Relaxed point defects in Ca3Cu7Al2 (R-3m)

Each is one defect in a periodic cell, named by the atoms that it adds and removes. Nearby atoms may have rearranged, and its site needn't be the most stable one. Unless it was free, the lattice is the bulk crystal's, which may come from another functional.

One interstitial H atom (Al2Ca3Cu7H), relaxed in r2SCAN with the lattice free:
13
Lattice="2.8099 4.5664 -0.0476 2.5497 -4.4161 0 -0.0986 -5.945 -8.3502" pbc="T T T"
Ca 5.196 -5.84 -8.372
Al 2.506 -4.449 -8.355
Cu 3.935 -3.624 -6.479
Cu 2.502 -5.938 -6.354
Cu 1.214 -3.707 -6.354
H 3.947 -3.617 -4.843
Ca 2.614 -1.442 -4.832
Cu 5.287 -2.843 -4.213
Ca 2.461 -4.474 -3.492
Cu 3.921 -2.168 -2.069
Cu 2.639 0.053 -2.069
Cu 1.168 -2.277 -2.015
Al 2.614 -1.442 -0.085
